Relaxed structures: I-42d SiO2(001) on Fm-3m Tl2PtCl6(111)

5 cells of SiO2(001) on 3 of Tl2PtCl6(111), with [1-10] along [10-1]; the film is strained by +3.1% and −0.8% in the plane and −0.7% along its normal. The learned potential PET-MAD placed the film on the substrate, for up to three pairs of terminations. DFT then relaxed up to 6 Å on each side of the interface, with the rest of the substrate held and the rest of the film rigid, and the same atoms of each slab alone.

The interface (72 Cl, 100 O, 12 Pt, 50 Si and 24 Tl atoms), relaxed in r2SCAN+rVV10:
258
Lattice="6.8572 0 0 -3.4286 17.8156 0 0 0 53.76" pbc="T T F"
Cl 1.657 0.954 7.434
Cl 5.207 0.952 7.434
Cl 3.431 4.026 7.438
Cl 1.778 6.891 7.434
Cl 5.085 6.892 7.434
Cl 0.003 9.964 7.438
Cl -1.651 12.829 7.434
Cl 1.657 12.831 7.434
Cl 3.431 15.903 7.438
Tl 0.015 3.957 7.535
Tl 3.443 9.895 7.535
Tl 0.015 15.834 7.535
Pt 3.43 5.936 8.77
Pt 0.001 11.875 8.77
Pt -3.427 17.813 8.77
Cl -0.006 1.898 10.133
Cl 1.783 4.987 10.13
Cl 5.07 4.986 10.138
Cl 3.422 7.836 10.133
Cl -1.646 10.926 10.13
Cl 1.641 10.925 10.138
Cl -0.006 13.775 10.133
Cl -1.787 16.863 10.138
Cl 1.783 16.865 10.13
Tl 3.428 1.979 10.189
Tl 0 7.917 10.189
Tl 3.428 13.856 10.189
Tl 0 0 13.012
Tl 3.429 5.939 13.012
Tl 0 11.877 13.012
Cl 3.429 0.079 13.069
Cl 1.783 2.93 13.069
Cl 5.074 2.93 13.069
Cl 0 6.018 13.069
Cl -1.646 8.868 13.069
Cl 1.646 8.868 13.069
Cl 3.429 11.956 13.069
Cl -1.783 14.807 13.069
Cl 1.783 14.807 13.069
Pt 3.429 1.98 14.412
Pt 0 7.918 14.412
Pt 3.429 13.857 14.412
Cl 1.783 1.029 15.756
Cl 5.074 1.029 15.756
Cl 3.429 3.88 15.756
Tl 0 3.959 15.812
Cl 1.646 6.968 15.756
Cl 5.212 6.968 15.756
Cl 0 9.818 15.756
Tl 3.429 9.898 15.812
Cl -1.783 12.906 15.756
Cl 1.783 12.906 15.756
Tl 0 15.836 15.812
Cl 3.429 15.757 15.756
Tl 3.429 1.98 18.611
Tl 0 7.918 18.611
Tl 3.429 13.857 18.611
Cl 0 2.059 18.667
Cl 1.646 4.909 18.667
Cl 5.212 4.909 18.667
Cl 3.429 7.997 18.667
Cl -1.783 10.848 18.667
Cl 1.783 10.848 18.667
Cl 0 13.936 18.667
Cl -1.646 16.786 18.667
Cl 1.646 16.786 18.667
Pt 0 3.959 20.011
Pt 3.429 9.898 20.011
Pt 0 15.836 20.011
Tl 0 0 21.411
Cl 1.646 3.009 21.355
Cl 5.212 3.009 21.355
Cl 0 5.859 21.355
Tl 3.429 5.939 21.411
Cl 1.783 8.947 21.355
Cl 5.074 8.947 21.355
Cl 3.429 11.798 21.355
Tl 0 11.877 21.411
Cl -1.646 14.886 21.355
Cl 1.646 14.886 21.355
Cl 0 17.736 21.355
Cl 2.16 1.418 23.897
Cl 1.614 12.725 24.129
Tl 0.011 15.762 24.077
Tl 0.228 3.949 24.181
Tl 3.497 9.988 24.202
Cl 3.439 15.989 24.171
Cl 2.131 6.691 24.329
Cl 5.386 6.838 24.407
Cl -1.619 12.776 24.484
Cl 5.119 0.816 24.565
Cl -0.012 9.965 24.691
Cl 3.974 3.852 24.889
Pt 0.116 0 25.567
Pt 3.727 6.039 25.832
Pt 0.19 12.034 25.804
Tl 2.992 1.654 26.256
Cl -1.459 16.97 26.677
Cl 0.316 1.96 26.838
Cl 3.591 8.084 26.848
Cl 0.35 14.078 26.835
Tl 3.604 14.131 26.925
Cl 1.97 11.213 27.024
Cl 2.067 5.21 27.234
Tl 0.567 8.354 27.267
Cl 5.488 5.453 27.503
Cl -1.184 11.359 27.634
Cl 1.815 16.738 27.636
O 3.567 1.812 28.239
O 3.459 9.525 28.6
O -2.173 13.998 29.084
Si 5.157 5.955 29.572
Si -1.435 12.737 29.567
Si 3.165 1.201 29.668
O 4.048 7.073 29.687
Si 1.706 16.63 29.662
Si 3.228 8.51 29.777
O 1.581 0.904 29.899
O 1.634 8.118 29.96
O 1.25 15.14 29.998
O -0.237 6.354 30.099
O 0.567 17.674 30.079
O 4.726 4.549 30.162
O 4.628 11.528 30.249
O 3.153 16.901 30.3
O -0.038 12.913 30.377
O 3.613 2.254 30.803
Si 0.688 0.164 31.027
Si 0.678 7.359 31.015
Si 0.615 14.2 31.131
O 3.716 9.161 31.181
Si 4.132 3.642 31.361
Si 4.14 10.678 31.517
O 6.528 1.16 31.792
O -0.374 8.301 31.782
O 2.887 4.396 32.025
O -0.489 14.995 32
O 1.616 6.649 32.106
O 1.81 13.775 32.121
O -1.737 17.319 32.103
O 2.862 11.378 32.169
O 5.297 3.385 32.448
O -1.497 10.562 32.572
Si 5.943 2.013 33.022
Si 2.358 5.542 33.008
Si -1.009 16.174 32.972
Si -0.89 9.147 33.062
Si 2.405 12.623 33.065
O 4.823 1.257 33.903
O 3.612 6.106 33.852
O 4.853 8.38 33.93
O 3.669 13.165 33.905
O 0.216 16.761 33.858
O 0.333 2.411 33.958
O 1.261 4.927 33.998
O 0.388 9.504 33.97
O 1.242 12.086 34.032
O -2.12 15.581 33.973
Si 4.222 0.092 34.855
Si 0.793 3.655 34.855
Si 4.222 7.218 34.855
Si 0.793 10.782 34.855
Si -2.635 14.345 34.855
O 3.003 0.625 35.769
O 2.008 3.117 35.771
O -0.426 4.189 35.769
O 5.436 6.68 35.771
O 3.003 7.752 35.769
O 2.008 10.243 35.771
O -0.426 11.315 35.769
O -1.421 13.806 35.771
O 3.003 14.878 35.769
O 2.008 17.369 35.771
Si 2.508 1.873 36.667
Si -0.92 5.436 36.667
Si 2.508 8.999 36.667
Si -0.92 12.562 36.667
Si 2.508 16.125 36.667
O 1.294 1.339 37.586
O 3.726 2.412 37.578
O 4.723 4.902 37.586
O 0.298 5.975 37.578
O 1.294 8.465 37.586
O 3.726 9.538 37.578
O -2.134 12.028 37.586
O 0.298 13.101 37.578
O 1.294 15.591 37.586
O -3.131 16.664 37.578
Si 0.793 0.092 38.48
Si 4.222 3.655 38.48
Si 0.793 7.218 38.48
Si 4.222 10.782 38.48
Si 0.793 14.345 38.48
O 6.432 0.625 39.393
O 5.436 3.117 39.395
O 3.003 4.189 39.393
O 2.008 6.68 39.395
O -0.426 7.752 39.393
O -1.421 10.243 39.395
O 3.003 11.315 39.393
O 2.008 13.806 39.395
O -0.426 14.878 39.393
O -1.421 17.369 39.395
Si 5.937 1.873 40.291
Si 2.508 5.436 40.291
Si -0.92 8.999 40.291
Si 2.508 12.562 40.291
Si -0.92 16.125 40.291
O 4.731 1.308 41.203
O 0.261 2.411 41.241
O 1.302 4.871 41.203
O 3.69 5.974 41.241
O 4.731 8.434 41.203
O 0.261 9.537 41.241
O 1.302 11.997 41.203
O 3.69 13.1 41.241
O -2.127 15.56 41.203
O 0.261 16.663 41.241
Si 4.344 0.032 42.113
Si 0.916 3.595 42.113
Si 4.344 7.159 42.113
Si 0.916 10.722 42.113
Si -2.513 14.285 42.113
O 2.218 2.961 42.816
O -1.211 6.524 42.816
O 2.218 10.088 42.816
O -1.211 13.651 42.816
O 2.218 17.214 42.816
O 3.324 0.573 43.243
O -0.105 4.136 43.243
O 3.324 7.699 43.243
O -0.105 11.262 43.243
O 3.324 14.825 43.243
Si 2.794 1.931 43.922
Si -0.634 5.495 43.922
Si 2.794 9.058 43.922
Si -0.634 12.621 43.922
Si 2.794 16.184 43.922
O 3.981 2.754 44.665
O 0.552 6.317 44.665
O 3.981 9.88 44.665
O 0.552 13.444 44.665
O -2.877 17.007 44.665
O 1.651 1.531 44.988
O 5.079 5.094 44.988
O 1.651 8.657 44.988
O -1.778 12.221 44.988
O 1.651 15.784 44.988
Si 0.444 0.597 45.455
Si 3.873 4.16 45.455
Si 0.444 7.723 45.455
Si 3.873 11.287 45.455
Si 0.444 14.85 45.455
O 6.162 1.023 46.352
O 2.733 4.586 46.352
O -0.695 8.149 46.352
O 2.733 11.712 46.352
O -0.695 15.275 46.352

The strained slab of I-42d SiO2(001) alone (100 O and 50 Si atoms), relaxed in r2SCAN+rVV10:
150
Lattice="6.8572 0 0 -3.4286 17.8156 0 0 0 32" pbc="T T F"
O 3.542 9.077 6.939
O 3.465 2.132 6.982
O -2.248 14.293 8.207
Si 3.189 1.373 8.263
Si 3.22 8.421 8.266
O 0.658 17.713 8.434
O 4.052 6.92 8.544
O 1.651 0.885 8.652
O 1.656 8.008 8.656
Si -1.6 13.013 8.686
Si 1.738 16.661 8.714
Si 5.172 5.898 8.78
O 1.289 15.157 8.773
O 4.799 4.38 8.895
O 4.599 11.589 8.903
O -0.171 6.192 9.071
O 3.232 16.907 9.089
O -0.083 12.954 9.264
O 3.665 2.065 9.709
O 3.696 9.169 9.676
Si 0.808 0.203 9.8
Si 0.797 7.336 9.797
Si 0.69 14.197 9.951
Si 4.165 3.504 10.132
Si 4.144 10.618 10.125
O 6.597 1.122 10.589
O -0.298 8.235 10.568
O 2.983 4.388 10.767
O -0.364 15.032 10.824
O 1.751 6.679 10.916
O 2.938 11.352 10.904
O 1.923 13.761 10.871
O -1.644 17.322 10.877
O 5.358 3.364 11.222
O -1.479 10.494 11.175
Si 6.015 2.007 11.801
Si 2.46 5.526 11.772
Si -0.847 9.139 11.781
Si 2.507 12.587 11.818
Si -0.944 16.194 11.774
O 3.708 6.069 12.644
O 0.293 16.754 12.646
O 4.89 1.25 12.672
O 0.4 2.401 12.74
O 1.344 4.906 12.745
O 4.898 8.386 12.681
O 0.407 9.551 12.707
O 3.762 13.168 12.653
O -2.066 15.595 12.749
O 1.34 12.086 12.801
Si 4.292 0.094 13.623
Si 0.864 3.657 13.623
Si 4.292 7.22 13.623
Si 0.864 10.784 13.623
Si -2.565 14.347 13.623
O 3.073 0.627 14.537
O 2.078 3.119 14.539
O -0.355 4.191 14.537
O 5.507 6.682 14.539
O 3.073 7.754 14.537
O 2.078 10.245 14.539
O -0.355 11.317 14.537
O -1.35 13.808 14.539
O 3.073 14.88 14.537
O 2.078 17.371 14.539
Si 2.579 1.874 15.435
Si -0.85 5.438 15.435
Si 2.579 9.001 15.435
Si -0.85 12.564 15.435
Si 2.579 16.127 15.435
O 3.797 2.413 16.346
O 0.368 5.977 16.346
O 3.797 9.54 16.346
O 0.368 13.103 16.346
O -3.06 16.666 16.346
O 1.364 1.341 16.354
O 4.793 4.904 16.354
O 1.364 8.467 16.354
O -2.064 12.03 16.354
O 1.364 15.593 16.354
Si 0.864 0.094 17.247
Si 4.292 3.657 17.247
Si 0.864 7.22 17.247
Si 4.292 10.784 17.247
Si 0.864 14.347 17.247
O 6.502 0.627 18.161
O 5.507 3.119 18.163
O 3.073 4.191 18.161
O 2.078 6.682 18.163
O -0.355 7.754 18.161
O -1.35 10.245 18.163
O 3.073 11.317 18.161
O 2.078 13.808 18.163
O -0.355 14.88 18.161
O -1.35 17.371 18.163
Si 6.007 1.874 19.059
Si 2.579 5.438 19.059
Si -0.85 9.001 19.059
Si 2.579 12.564 19.059
Si -0.85 16.127 19.059
O 4.801 1.31 19.971
O 0.332 2.413 20.009
O 1.372 4.873 19.971
O 3.76 5.976 20.009
O 4.801 8.436 19.971
O 0.332 9.539 20.009
O 1.372 11.999 19.971
O 3.76 13.102 20.009
O -2.056 15.562 19.971
O 0.332 16.665 20.009
Si 4.415 0.034 20.881
Si 0.986 3.597 20.881
Si 4.415 7.16 20.881
Si 0.986 10.724 20.881
Si -2.443 14.287 20.881
O 2.288 2.963 21.584
O -1.141 6.526 21.584
O 2.288 10.089 21.584
O -1.141 13.653 21.584
O 2.288 17.216 21.584
O 3.394 0.575 22.011
O -0.034 4.138 22.011
O 3.394 7.701 22.011
O -0.034 11.264 22.011
O 3.394 14.827 22.011
Si 2.865 1.933 22.69
Si -0.564 5.497 22.69
Si 2.865 9.06 22.69
Si -0.564 12.623 22.69
Si 2.865 16.186 22.69
O 4.051 2.756 23.433
O 0.622 6.319 23.433
O 4.051 9.882 23.433
O 0.622 13.445 23.433
O -2.806 17.009 23.433
O 1.721 1.533 23.756
O 5.149 5.096 23.756
O 1.721 8.659 23.756
O -1.708 12.223 23.756
O 1.721 15.786 23.756
Si 0.514 0.599 24.223
Si 3.943 4.162 24.223
Si 0.514 7.725 24.223
Si 3.943 11.289 24.223
Si 0.514 14.852 24.223
O 6.232 1.025 25.119
O 2.804 4.588 25.119
O -0.625 8.151 25.119
O 2.804 11.714 25.119
O -0.625 15.277 25.119
